Relaxed structures from a DFT study of one triplet O2 molecule in organosilicate glass (SiCOH) with CH2 as a quarter of its bridges (modelled as Si32C16O48H32)

They can include metastable forms, forms that only their symmetry keeps from distorting, and reference structures, such as a clean host or a free molecule. Many lattices were held, and may come from another functional. Learned potentials proposed many of the starting structures, and made any amorphous part.

A cell of the film with one added O2 (16 C, 32 H, 50 O and 32 Si atoms, net moment 2 μB), relaxed in r2SCAN+rVV10:
130
Lattice="12.08 0.0068 0.0927 0.0092 11.5785 -0.2185 0.0942 -0.2168 11.8765" pbc="T T T"
O 8.807 7.129 0.046
O 8.526 0.616 0.193
O 2.385 2.034 0.39
H 10.294 3.947 0.354
H 1.279 9.539 0.4
C 6.645 5.408 0.472
Si 8.498 5.625 0.668
H 3.866 6.664 0.746
O 11.206 7.99 0.72
Si 3.258 0.821 1.026
Si 1.518 3.271 0.987
O 4.728 1.342 1.399
C 1.458 9.313 1.449
H 2.488 8.948 1.537
Si 11.4 1.455 1.678
O 7.146 2.216 1.731
Si 8.266 1.018 1.754
O 1.083 6.528 1.833
C 4.014 6.45 1.816
Si 0.265 7.954 1.812
O 0.316 2.7 1.905
O 2.422 4.209 1.902
H 6.857 10.66 1.905
Si 5.549 5.383 1.985
O 11.99 0.059 2.26
O 5.176 3.824 2.324
H 4.24 7.412 2.297
O 2.548 0.271 2.378
Si 5.654 2.28 2.381
Si 2.411 5.744 2.399
C 9.11 5.774 2.44
H 9.675 6.714 2.438
Si 1.277 10.868 2.401
C 9.791 1.769 2.479
H 9.616 2.851 2.498
C 7.603 11.175 2.534
H 9.844 4.996 2.687
H 8.4 10.442 2.725
O 6.369 6 3.27
H 9.891 1.459 3.529
H 10.684 8.898 3.47
C 11.575 8.262 3.577
Si 7.892 5.845 3.836
O 2.28 5.611 4.016
H 11.254 7.321 4.041
O 1.158 10.551 3.994
C 5.67 1.586 4.094
H 4.813 10.191 4.15
Si 6.749 0.068 4.357
H 4.645 1.367 4.423
O 8.036 4.402 4.623
O 2.098 8.171 4.581
Si 0.729 9.098 4.608
H 6.232 9.27 4.599
H 7.932 8.176 4.684
H 6.035 2.384 4.756
C 5.718 10.223 4.78
C 8.179 7.192 5.098
Si 2.201 6.669 5.211
H 9.266 7.22 5.29
O 7.965 0.368 5.454
O 0.87 6.46 6.121
O 3.5 6.495 6.138
H 0.538 1.819 6.246
Si 8.336 4.12 6.188
H 0.804 3.556 6.436
O 9.948 4.005 6.433
C 0.15 9.229 6.355
H 11.214 9.648 6.482
Si 5.075 10.225 6.505
O 7.663 2.71 6.623
Si 8.345 1.239 6.757
Si 7.465 6.894 6.8
O 4.054 8.983 6.766
O 9.951 1.451 6.935
C 0.418 2.661 6.94
O 5.871 7.121 6.944
H 0.811 9.924 6.893
O 4.257 0.038 6.986
O 7.69 5.296 7.068
Si 4.325 7.433 7.157
Si 0.244 7.562 7.162
Si 10.692 2.865 7.347
O 10.876 6.985 7.637
H 8.541 8.896 7.69
O 6.21 10.123 7.692
O 7.845 0.551 8.112
C 8.286 7.915 8.107
O 2.892 1.824 8.275
O 1.226 7.679 8.443
Si 3.857 0.551 8.485
Si 1.395 2.413 8.487
O 4.972 4.328 8.647
O 3.812 7.15 8.675
Si 6.788 11.245 8.736
Si 9.753 7.096 8.805
O 10.362 3.216 8.922
H 7.55 8.094 8.9
H 10.601 10.372 9.026
O 3.018 10.922 8.964
O 1.643 3.891 9.116
H 9.95 0.425 9.205
H 5.794 1.83 9.321
O 9.283 5.616 9.278
C 5.407 0.815 9.476
O 0.578 1.428 9.493
Si 2.428 7.426 9.483
C 10.376 11.242 9.657
O 4.638 4.275 9.824
O 7.626 10.517 9.932
Si 10.204 4.473 9.963
O 10.463 7.886 10.047
O 11.65 5.227 10.119
Si 1.104 4.824 10.311
O 2.041 6.152 10.419
O 2.631 8.749 10.399
Si 2.5 10.365 10.382
H 5.187 0.72 10.545
Si 11.917 0.375 10.57
O 0.944 10.776 10.598
Si 8.995 10.787 10.815
H 8.867 3.167 11.554
C 9.528 4.042 11.622
Si 10.037 8.012 11.611
O 3.417 10.995 11.574
O 1.074 3.955 11.656
H 6.424 6.014 11.691
O 9.39 9.499 11.749
H 6.542 4.268 11.788
O 11.493 1.147 11.932

A cell of the film with one added O2 (16 C, 32 H, 50 O and 32 Si atoms, net moment 2 μB), relaxed in r2SCAN+rVV10:
130
Lattice="12.08 0.0068 0.0927 0.0092 11.5785 -0.2185 0.0942 -0.2168 11.8765" pbc="T T T"
O 8.802 7.127 0.04
O 8.531 0.616 0.186
O 2.386 2.036 0.389
H 10.284 3.943 0.351
H 1.283 9.534 0.4
C 6.633 5.416 0.466
Si 8.49 5.623 0.661
H 3.863 6.669 0.749
O 11.2 7.988 0.719
Si 3.254 0.819 1.025
Si 1.515 3.27 0.991
O 4.724 1.335 1.401
H 2.483 8.944 1.547
C 1.454 9.31 1.451
Si 8.267 1.016 1.747
Si 11.396 1.452 1.675
O 7.145 2.211 1.717
C 4.009 6.448 1.818
O 1.075 6.527 1.832
Si 0.258 7.953 1.812
O 0.316 2.693 1.909
O 2.417 4.208 1.908
H 6.868 10.651 1.901
Si 5.543 5.377 1.984
O 11.98 0.053 2.253
O 5.173 3.817 2.319
H 4.237 7.406 2.304
O 2.539 0.271 2.375
Si 5.655 2.273 2.376
Si 2.405 5.744 2.398
C 9.102 5.775 2.433
H 9.665 6.716 2.429
Si 1.268 10.867 2.399
C 9.788 1.772 2.474
H 9.614 2.854 2.489
C 7.614 11.168 2.527
H 9.838 4.999 2.68
H 8.416 10.441 2.714
O 6.362 5.993 3.27
H 9.888 1.464 3.524
H 10.673 8.9 3.464
C 11.565 8.265 3.576
Si 7.887 5.843 3.832
O 2.274 5.619 4.016
H 11.243 7.324 4.041
O 1.145 10.558 3.993
C 5.694 1.584 4.089
H 4.808 10.203 4.145
Si 6.761 0.06 4.351
H 4.675 1.385 4.447
O 8.038 4.399 4.617
O 2.088 8.181 4.575
Si 0.716 9.104 4.606
H 6.218 9.265 4.587
H 6.089 2.382 4.733
H 7.918 8.173 4.684
C 5.717 10.223 4.772
C 8.171 7.189 5.096
Si 2.195 6.681 5.206
H 9.259 7.223 5.285
O 7.975 0.35 5.454
O 3.741 3.547 5.939
O 0.867 6.466 6.12
O 3.495 6.518 6.129
H 0.557 1.844 6.241
Si 8.34 4.115 6.18
O 9.952 4.005 6.427
C 0.147 9.234 6.357
H 0.807 3.58 6.453
H 11.212 9.656 6.492
Si 5.081 10.23 6.5
O 7.675 2.7 6.606
O 4.741 3.797 6.598
Si 8.358 1.232 6.749
Si 7.462 6.886 6.799
O 4.064 8.989 6.775
O 9.964 1.447 6.924
C 0.425 2.676 6.945
O 5.868 7.11 6.944
H 0.813 9.927 6.89
O 4.261 0.043 6.981
O 7.691 5.288 7.064
Si 4.326 7.436 7.159
Si 0.242 7.566 7.162
Si 10.696 2.865 7.343
O 10.874 6.988 7.634
H 8.537 8.89 7.684
O 6.223 10.135 7.68
O 7.859 0.559 8.112
C 8.282 7.91 8.104
O 2.888 1.81 8.283
O 1.225 7.678 8.443
Si 3.861 0.545 8.483
Si 1.399 2.413 8.492
O 3.809 7.138 8.673
Si 6.796 11.255 8.729
Si 9.75 7.094 8.802
O 10.353 3.21 8.916
H 7.546 8.09 8.897
H 10.609 10.361 9.03
O 3.029 10.909 8.961
O 1.665 3.883 9.132
H 9.955 0.414 9.195
H 5.782 1.843 9.317
O 9.284 5.613 9.273
C 5.41 0.82 9.471
O 0.572 1.429 9.49
Si 2.427 7.421 9.483
C 10.379 11.235 9.653
O 7.626 10.521 9.927
Si 10.202 4.468 9.957
O 10.462 7.882 10.045
O 11.652 5.215 10.108
Si 1.105 4.82 10.315
O 2.037 6.15 10.423
O 2.632 8.743 10.399
Si 2.503 10.36 10.379
H 5.193 0.717 10.54
Si 11.918 0.372 10.567
O 0.948 10.775 10.591
Si 8.996 10.785 10.809
H 8.86 3.165 11.545
C 9.521 4.039 11.616
Si 10.033 8.009 11.607
O 3.416 10.994 11.572
O 1.065 3.957 11.665
H 6.419 6.041 11.707
O 9.385 9.496 11.744
H 6.521 4.29 11.761
O 11.494 1.145 11.929

A cell of the film with one added O2 (16 C, 32 H, 50 O and 32 Si atoms, net moment 2 μB), relaxed in r2SCAN+rVV10:
130
Lattice="12.08 0.0068 0.0927 0.0092 11.5785 -0.2185 0.0942 -0.2168 11.8765" pbc="T T T"
O 8.803 7.099 0.041
O 8.553 0.585 0.176
O 2.404 2.001 0.372
H 10.317 3.937 0.366
H 1.277 9.496 0.379
C 6.65 5.368 0.478
Si 8.504 5.595 0.669
O 11.208 7.944 0.713
H 3.902 6.653 0.767
Si 3.273 0.782 1.006
Si 1.533 3.234 0.975
O 4.739 1.303 1.392
C 1.461 9.27 1.427
H 2.492 8.905 1.51
Si 8.291 0.98 1.739
Si 11.42 1.417 1.674
O 7.162 2.169 1.712
C 4.034 6.418 1.834
O 1.096 6.491 1.816
Si 0.272 7.913 1.799
O 0.347 2.653 1.908
O 2.447 4.184 1.867
H 6.916 10.595 1.887
Si 5.562 5.336 1.999
O 11.996 0.016 2.257
O 2.557 0.223 2.349
O 5.197 3.775 2.338
H 4.264 7.367 2.336
Si 5.676 2.229 2.376
Si 2.423 5.71 2.386
C 9.121 5.75 2.438
H 9.672 6.698 2.436
Si 1.286 10.822 2.383
C 9.81 1.744 2.465
H 9.634 2.826 2.469
C 7.653 11.121 2.515
H 9.868 4.982 2.677
H 8.465 10.403 2.699
O 6.386 5.956 3.28
H 9.903 1.446 3.519
H 10.694 8.854 3.462
C 11.587 8.219 3.566
Si 7.911 5.803 3.839
O 2.273 5.568 4.002
H 11.267 7.276 4.029
O 1.176 10.502 3.976
C 5.717 1.515 4.079
H 4.855 10.136 4.133
Si 6.799 0.003 4.34
H 4.704 1.259 4.407
O 2.492 2.656 4.404
O 8.062 4.357 4.618
O 2.109 8.125 4.572
Si 0.742 9.054 4.595
H 6.263 9.206 4.592
H 7.969 8.131 4.698
H 6.06 2.31 4.755
C 5.757 10.165 4.768
O 2.517 1.582 4.995
C 8.202 7.141 5.108
Si 2.206 6.623 5.2
H 9.288 7.156 5.307
O 8.011 0.306 5.44
O 0.877 6.417 6.114
O 3.507 6.444 6.122
Si 8.341 4.071 6.185
H 0.51 1.793 6.281
C 0.164 9.189 6.344
H 0.789 3.53 6.446
O 9.948 3.969 6.455
H 11.23 9.612 6.471
Si 5.097 10.171 6.49
O 7.673 2.652 6.599
Si 8.365 1.187 6.743
O 4.068 8.933 6.747
Si 7.471 6.841 6.801
O 9.966 1.41 6.938
O 5.878 7.074 6.928
H 0.829 9.882 6.879
O 4.278 -0.015 6.961
C 0.408 2.642 6.968
O 7.68 5.24 7.066
Si 4.332 7.383 7.141
Si 0.253 7.522 7.153
Si 10.687 2.828 7.37
O 10.882 6.952 7.628
H 8.534 8.845 7.691
O 6.221 10.072 7.689
O 7.854 0.501 8.094
C 8.286 7.863 8.11
O 2.897 1.768 8.236
O 1.234 7.636 8.436
Si 3.867 0.501 8.456
Si 1.415 2.375 8.489
O 3.818 7.095 8.659
Si 6.797 11.204 8.724
Si 9.761 7.052 8.799
O 10.334 3.155 8.944
H 7.552 8.035 8.905
O 3.028 10.873 8.94
H 10.624 10.334 9.016
O 1.701 3.839 9.135
H 9.972 0.388 9.192
H 5.79 1.795 9.299
O 9.295 5.572 9.273
C 5.412 0.776 9.454
O 0.601 1.391 9.495
Si 2.439 7.381 9.473
C 10.396 11.205 9.646
O 7.639 10.484 9.923
Si 10.211 4.43 9.965
O 10.472 7.84 10.042
O 11.67 5.168 10.077
Si 1.12 4.779 10.305
O 2.047 6.113 10.417
O 2.649 8.706 10.384
Si 2.516 10.322 10.362
H 5.186 0.679 10.521
Si 11.935 0.335 10.565
O 0.96 10.732 10.585
Si 9.012 10.752 10.8
O 3.435 10.962 11.548
H 8.897 3.133 11.57
C 9.547 4.017 11.632
Si 10.041 7.973 11.603
O 1.059 3.916 11.655
H 6.425 5.981 11.707
O 9.404 9.464 11.736
H 6.548 4.232 11.787
O 11.516 1.106 11.929

A cell of the film with one added O2 (16 C, 32 H, 50 O and 32 Si atoms, net moment 2 μB), relaxed in r2SCAN+rVV10:
130
Lattice="12.08 0.0068 0.0927 0.0092 11.5785 -0.2185 0.0942 -0.2168 11.8765" pbc="T T T"
O 9.246 9.748 -0.061
H 6.424 4.464 0.01
O 11.37 1.395 0.125
O 8.744 7.166 0.108
O 8.492 0.654 0.263
O 5.749 9.085 0.325
H 10.271 3.999 0.421
O 2.352 2.069 0.455
C 6.603 5.41 0.537
H 1.206 9.584 0.459
Si 8.455 5.657 0.73
H 3.83 6.698 0.814
O 11.148 8.014 0.798
Si 3.223 0.852 1.09
Si 1.482 3.304 1.056
O 4.691 1.372 1.468
C 1.405 9.348 1.503
H 2.436 8.982 1.569
Si 11.365 1.489 1.748
Si 8.232 1.057 1.826
O 7.107 2.251 1.804
C 3.978 6.484 1.884
O 1.045 6.564 1.901
Si 0.219 7.986 1.879
O 0.286 2.729 1.979
O 2.387 4.246 1.965
H 6.833 10.7 1.975
Si 5.51 5.409 2.055
O 11.947 0.091 2.334
O 2.508 0.3 2.438
O 5.133 3.852 2.404
H 4.209 7.445 2.364
C 9.756 1.815 2.543
Si 5.614 2.309 2.455
H 9.583 2.897 2.55
Si 2.373 5.779 2.466
C 9.071 5.815 2.5
H 9.631 6.758 2.494
Si 1.236 10.898 2.465
C 7.577 11.212 2.605
H 9.81 5.042 2.746
H 8.375 10.479 2.792
O 6.333 6.033 3.334
H 10.647 8.929 3.548
H 9.854 1.516 3.597
C 11.54 8.294 3.65
Si 7.856 5.882 3.899
O 2.242 5.642 4.083
H 11.222 7.351 4.113
O 1.128 10.581 4.058
C 5.633 1.609 4.165
H 4.786 10.211 4.212
Si 6.718 0.095 4.426
H 4.608 1.384 4.492
O 2.067 8.202 4.645
O 8.007 4.439 4.685
Si 0.698 9.129 4.675
H 6.205 9.294 4.664
H 5.993 2.407 4.83
H 7.901 8.213 4.751
C 5.689 10.246 4.845
C 8.145 7.228 5.163
Si 2.17 6.701 5.278
H 9.232 7.252 5.354
O 7.932 0.395 5.525
Si 8.306 4.156 6.249
O 0.841 6.494 6.193
O 3.471 6.527 6.2
H 0.514 1.871 6.314
C 0.129 9.265 6.426
H 0.77 3.608 6.517
O 9.917 4.042 6.497
H 11.196 9.691 6.559
Si 5.044 10.252 6.569
O 7.634 2.744 6.678
Si 8.315 1.274 6.821
O 4.024 9.011 6.84
Si 7.434 6.928 6.867
O 4.222 0.063 7.044
O 9.922 1.486 6.996
C 0.386 2.708 7.014
O 5.84 7.151 7.012
H 0.798 9.955 6.958
O 7.66 5.33 7.131
Si 4.294 7.46 7.226
Si 0.216 7.597 7.233
Si 10.659 2.901 7.413
O 10.845 7.029 7.705
H 8.508 8.931 7.757
O 6.182 10.162 7.756
O 7.814 0.595 8.181
C 8.252 7.95 8.175
O 2.852 1.844 8.328
Si 3.82 0.576 8.542
O 1.194 7.708 8.517
Si 1.364 2.446 8.557
O 3.779 7.167 8.742
Si 6.754 11.289 8.799
Si 9.719 7.132 8.872
O 10.32 3.246 8.988
H 7.514 8.128 8.966
O 2.986 10.946 9.026
H 10.565 10.402 9.1
O 1.634 3.913 9.201
H 9.916 0.457 9.273
O 9.253 5.65 9.34
H 5.739 1.876 9.379
C 5.366 0.855 9.534
O 0.543 1.461 9.56
Si 2.399 7.452 9.554
C 10.341 11.275 9.728
Si 10.174 4.507 10.025
O 7.589 10.564 9.998
O 10.424 7.916 10.122
O 11.625 5.253 10.167
Si 1.075 4.853 10.381
Si 2.467 10.393 10.445
O 2.011 6.18 10.495
O 2.6 8.777 10.467
Si 11.884 0.408 10.638
H 5.144 0.756 10.602
O 0.911 10.807 10.661
Si 8.957 10.826 10.884
O 5.658 8.429 11.074
H 8.85 3.2 11.623
O 3.384 11.029 11.635
O 1.026 3.988 11.73
C 9.502 4.082 11.687
H 6.372 5.987 11.727
Si 9.986 8.043 11.681

A cell of the film with one added O2 (16 C, 32 H, 50 O and 32 Si atoms, net moment 2 μB), relaxed in r2SCAN+rVV10:
130
Lattice="11.8382 0.1619 0.2626 0.1612 11.999 0.07 0.2624 0.0721 12.0268" pbc="T T T"
O 8.1 4.072 0.465
H 9.864 10.033 0.741
O 4.814 1.434 0.811
H 1.392 0.944 0.877
O 8.367 6.616 0.931
O 2.393 9.823 0.974
H 7.455 11.531 1.05
H 4.13 3.866 1.377
Si 5.917 9.699 1.543
Si 8.074 5.184 1.65
Si 8.549 8.116 1.56
H 7.302 2.489 1.725
C 6.712 11.344 1.834
O 7.058 8.625 1.964
Si 5.624 0.897 2.134
H 1.114 4.868 2.134
O 6.625 5.128 2.368
C 4.095 4.069 2.455
H 10.324 4.824 2.456
H 2.51 7.368 2.476
O 4.604 9.509 2.474
Si 2.987 9.673 2.47
C 6.705 2.292 2.623
H 3.928 5.156 2.553
H 0.263 3.466 2.803
H 7.299 11.16 2.752
O 2.345 1.71 2.883
H 10.577 8.302 2.917
C 1.045 4.207 3.008
C 9.359 4.967 2.964
H 1.116 8.283 3.034
Si 5.835 3.872 3.122
C 9.534 8.043 3.148
C 2.203 8.178 3.155
O 2.584 11.043 3.238
Si 2.64 3.288 3.272
O 4.615 0.553 3.387
H 7.404 1.996 3.41
H 9.184 4.057 3.553
Si 3.018 0.451 3.694
O 11.135 11.39 3.651
H 9.169 8.84 3.811
Si 9.648 6.435 4.094
Si 0.63 5.175 4.518
O 11.556 10.624 4.509
O 11.197 6.33 4.612
O 3.014 3.301 4.869
O 1.911 6.077 4.926
Si 2.473 7.592 4.864
C 6.036 4.11 4.974
H 7.009 4.627 5.046
H 6.907 0.772 5.096
H 5.288 4.845 5.315
O 4.048 7.546 5.27
O 8.683 6.407 5.423
C 2.632 0.596 5.476
H 1.548 0.446 5.58
H 8.252 1.797 5.616
O 0.326 4.143 5.742
H 8.914 10.649 5.845
C 7.29 1.37 5.935
O 1.698 8.554 5.907
Si 3.112 2.246 6.109
O 6.509 7.656 6.138
H 3.273 11.781 6.092
Si 6.128 2.78 6.282
Si 4.975 7.976 6.512
O 4.635 2.224 6.653
Si 7.895 7.027 6.695
O 4.76 9.546 6.832
H 10 11.624 6.81
C 9.114 10.971 6.88
O 2.105 2.829 7.25
Si 0.977 3.988 7.211
O 11.176 9.043 7.239
Si 7.59 0.152 7.3
Si 0.922 8.928 7.263
O 8.732 8.198 7.413
O 6.321 11.433 7.647
O 6.73 3.431 7.653
O 1.663 5.383 7.681
O 1.323 10.452 7.665
O 7.57 5.909 7.819
O 4.551 7.171 7.843
Si 9.696 9.45 7.767
Si 5.058 10.555 8.069
O 3.727 11.43 8.331
O 1.315 7.87 8.436
O 11.618 3.808 8.509
Si 6.878 4.686 8.632
O 8.046 0.864 8.701
Si 2.19 11.173 8.845
Si 1.591 6.356 8.981
O 1.455 0.647 9.175
O 5.4 5.099 9.178
Si 4.58 6.484 9.302
H 3.892 2.257 9.417
O 9.826 9.647 9.386
O 5.376 9.758 9.427
O 3.035 6.281 9.747
O 7.777 4.281 9.903
Si 11.654 4.106 10.114
H 11.182 6.473 10.189
H 2.757 9.193 10.185
Si 7.677 0.718 10.266
C 2.122 10.077 10.308
C 12.1 5.897 10.38
O 5.337 7.384 10.415
O 7.612 8.778 10.381
H 1.089 9.719 10.421
O 6.082 0.737 10.49
Si 1.8 1.594 10.494
C 3.581 2.153 10.466
O 0.893 2.945 10.519
Si 6.01 8.843 10.585
O 10.213 3.766 10.726
Si 8.881 9.747 10.71
H 3.639 3.157 10.906
O 8.414 11.302 10.896
Si 8.658 3.542 11.03
O 8.342 1.949 11.081
H 0.536 5.914 11.165
Si 4.715 0.995 11.332
O 4.142 11.559 11.582
Si 2.623 10.991 11.806
H 0.341 0.275 11.96
C 1.415 0.507 11.961
H 10.572 8.585 12.017
O 5.727 9.43 12.048
C 9.706 9.212 12.284

A cell of the film with one added O2 (16 C, 32 H, 50 O and 32 Si atoms, net moment 2 μB), relaxed in r2SCAN+rVV10:
130
Lattice="11.8382 0.1619 0.2626 0.1612 11.999 0.07 0.2624 0.0721 12.0268" pbc="T T T"
C 9.442 9.13 0.267
O 8.111 4.059 0.476
O 4.823 1.427 0.818
H 9.859 10.025 0.75
H 1.38 0.934 0.882
O 8.373 6.604 0.942
O 2.39 9.816 0.982
H 7.459 11.517 1.062
H 4.135 3.855 1.382
Si 8.547 8.105 1.571
Si 5.914 9.688 1.551
H 7.308 2.473 1.737
Si 8.08 5.172 1.66
C 6.713 11.33 1.845
O 7.052 8.609 1.969
Si 5.626 0.884 2.143
H 1.118 4.86 2.138
O 6.628 5.114 2.374
C 4.099 4.056 2.46
H 10.328 4.809 2.471
H 2.49 7.363 2.481
O 4.6 9.503 2.481
Si 2.982 9.666 2.479
C 6.71 2.278 2.635
H 3.933 5.144 2.559
O 10.245 0.324 2.816
H 0.266 3.459 2.806
H 7.298 11.146 2.762
O 2.342 1.701 2.888
H 10.568 8.309 2.938
C 1.048 4.199 3.011
C 9.362 4.955 2.977
Si 5.838 3.86 3.13
H 1.109 8.288 3.055
C 9.526 8.037 3.162
C 2.197 8.173 3.166
O 2.573 11.034 3.25
Si 2.642 3.279 3.275
O 4.611 0.54 3.39
H 7.407 1.982 3.424
O 10.616 1.244 3.533
H 9.186 4.047 3.569
Si 3.014 0.441 3.701
H 9.147 8.827 3.826
Si 9.651 6.426 4.104
Si 0.633 5.167 4.521
O 11.202 6.324 4.616
O 3.016 3.293 4.873
O 1.916 6.066 4.932
Si 2.475 7.581 4.871
C 6.038 4.103 4.981
H 6.911 0.766 5.106
H 7.009 4.621 5.052
H 5.288 4.836 5.319
O 4.051 7.537 5.274
O 8.691 6.394 5.436
C 2.63 0.59 5.483
H 1.547 0.443 5.587
H 8.256 1.794 5.622
O 0.327 4.134 5.744
C 7.294 1.366 5.943
O 1.702 8.541 5.918
H 8.938 10.655 5.851
Si 3.114 2.24 6.114
O 6.511 7.636 6.145
H 3.271 11.775 6.099
Si 6.13 2.774 6.289
Si 4.978 7.964 6.518
O 4.638 2.217 6.659
Si 7.899 7.017 6.706
O 4.771 9.535 6.837
H 10.014 11.625 6.833
C 9.127 10.971 6.89
Si 0.977 3.981 7.214
O 11.179 9.038 7.244
Si 7.597 0.147 7.308
O 2.108 2.825 7.255
Si 0.924 8.918 7.272
O 8.731 8.198 7.415
O 6.732 3.428 7.66
O 1.658 5.378 7.684
O 1.328 10.442 7.673
O 6.33 11.423 7.651
O 7.579 5.903 7.835
O 4.549 7.162 7.849
Si 9.699 9.445 7.774
Si 5.067 10.545 8.073
O 3.734 11.419 8.334
O 1.312 7.861 8.448
O 11.618 3.798 8.512
Si 6.881 4.679 8.643
O 8.049 0.858 8.711
Si 2.198 11.163 8.85
Si 1.588 6.346 8.988
O 1.463 0.637 9.18
O 5.403 5.092 9.186
Si 4.579 6.475 9.308
H 3.896 2.252 9.428
O 9.826 9.635 9.394
O 5.382 9.75 9.433
O 3.034 6.268 9.752
O 7.776 4.268 9.916
Si 11.653 4.094 10.117
H 11.179 6.461 10.195
H 2.765 9.185 10.194
Si 7.677 0.706 10.274
C 2.129 10.068 10.314
C 12.097 5.885 10.386
O 5.331 7.377 10.422
O 7.612 8.764 10.392
H 1.097 9.708 10.425
O 6.081 0.725 10.495
Si 1.803 1.586 10.499
C 3.583 2.146 10.476
O 0.897 2.937 10.52
Si 6.009 8.833 10.593
O 10.214 3.747 10.728
Si 8.88 9.734 10.719
H 3.64 3.149 10.919
O 8.413 11.29 10.902
Si 8.66 3.529 11.04
O 8.34 1.936 11.094
H 0.533 5.899 11.171
Si 4.718 0.987 11.341
O 4.141 11.553 11.596
Si 2.623 10.983 11.814
H 0.338 0.262 11.953
C 1.411 0.497 11.964
H 10.573 8.577 12.03
O 5.724 9.422 12.055

A cell of the film with one added O2 (16 C, 32 H, 50 O and 32 Si atoms, net moment 2 μB), relaxed in r2SCAN+rVV10:
130
Lattice="11.8382 0.1619 0.2626 0.1612 11.999 0.07 0.2624 0.0721 12.0268" pbc="T T T"
C 9.445 9.132 0.273
O 8.111 4.063 0.48
O 4.82 1.433 0.819
H 9.864 10.026 0.757
H 1.398 0.946 0.883
O 8.372 6.607 0.948
O 2.392 9.826 0.989
H 7.453 11.52 1.054
H 4.135 3.852 1.39
Si 8.547 8.109 1.576
Si 5.913 9.691 1.554
H 7.311 2.476 1.74
Si 8.08 5.175 1.665
C 6.711 11.335 1.84
O 7.053 8.615 1.974
Si 5.625 0.889 2.142
H 1.139 4.879 2.148
O 6.628 5.117 2.378
C 4.101 4.055 2.467
H 10.327 4.81 2.478
H 2.503 7.365 2.483
O 4.601 9.51 2.487
Si 2.983 9.671 2.485
C 6.711 2.279 2.636
H 3.934 5.142 2.565
H 0.27 3.478 2.791
H 7.299 11.152 2.756
O 2.337 1.702 2.903
H 10.566 8.315 2.946
C 1.055 4.209 3.014
C 9.362 4.958 2.983
Si 5.84 3.861 3.135
H 1.113 8.282 3.051
C 9.525 8.04 3.168
C 2.201 8.174 3.166
O 10.494 1.188 3.274
Si 2.644 3.281 3.285
O 2.574 11.036 3.261
O 4.612 0.543 3.389
H 7.408 1.979 3.425
H 9.182 4.05 3.575
Si 3.016 0.443 3.71
H 9.142 8.827 3.833
Si 9.652 6.429 4.109
O 11.06 1.301 4.355
Si 0.635 5.172 4.525
O 11.204 6.33 4.618
O 3.018 3.296 4.882
O 1.918 6.071 4.938
Si 2.478 7.586 4.873
C 6.042 4.105 4.985
H 6.905 0.765 5.111
H 7.014 4.624 5.055
H 5.293 4.84 5.323
O 4.053 7.542 5.277
O 8.694 6.398 5.443
C 2.655 0.587 5.497
H 1.578 0.411 5.623
H 8.253 1.792 5.622
O 0.326 4.139 5.747
C 7.292 1.365 5.947
O 1.703 8.548 5.916
H 8.953 10.666 5.856
Si 3.118 2.243 6.124
O 6.514 7.641 6.146
H 3.326 11.783 6.101
Si 6.134 2.779 6.296
Si 4.981 7.967 6.521
O 4.64 2.233 6.675
Si 7.901 7.023 6.711
O 4.771 9.537 6.843
H 10.019 11.634 6.849
C 9.134 10.978 6.897
Si 0.976 3.982 7.217
Si 7.599 0.149 7.313
O 2.102 2.821 7.258
Si 0.929 8.922 7.273
O 11.182 9.04 7.25
O 8.732 8.205 7.419
O 6.748 3.432 7.661
O 1.664 5.376 7.688
O 1.334 10.445 7.676
O 6.334 11.422 7.659
O 7.581 5.912 7.842
Si 9.703 9.45 7.779
O 4.553 7.162 7.851
Si 5.069 10.546 8.081
O 3.738 11.42 8.344
O 1.322 7.863 8.446
O 11.615 3.806 8.514
Si 6.888 4.683 8.646
O 8.052 0.862 8.714
Si 2.2 11.165 8.855
Si 1.594 6.348 8.988
O 1.465 0.64 9.183
O 5.406 5.089 9.185
Si 4.584 6.474 9.309
H 3.901 2.252 9.425
O 9.83 9.637 9.4
O 5.384 9.748 9.439
O 3.04 6.27 9.754
O 7.781 4.274 9.921
Si 11.656 4.101 10.12
H 11.185 6.468 10.195
H 2.763 9.188 10.201
Si 7.683 0.711 10.278
C 2.128 10.072 10.321
C 12.103 5.891 10.387
O 5.341 7.373 10.423
O 7.615 8.768 10.401
H 1.095 9.715 10.432
O 6.087 0.73 10.5
Si 1.806 1.591 10.499
C 3.587 2.149 10.473
O 0.9 2.941 10.519
Si 6.012 8.832 10.598
O 10.218 3.756 10.737
Si 8.884 9.739 10.724
H 3.646 3.153 10.913
O 8.418 11.294 10.905
Si 8.664 3.534 11.045
O 8.347 1.941 11.096
H 0.539 5.907 11.172
Si 4.72 0.992 11.341
O 4.146 11.556 11.595
Si 2.627 10.989 11.817
H 0.346 0.277 11.969
C 1.42 0.507 11.968
H 10.574 8.577 12.036
O 5.719 9.416 12.061
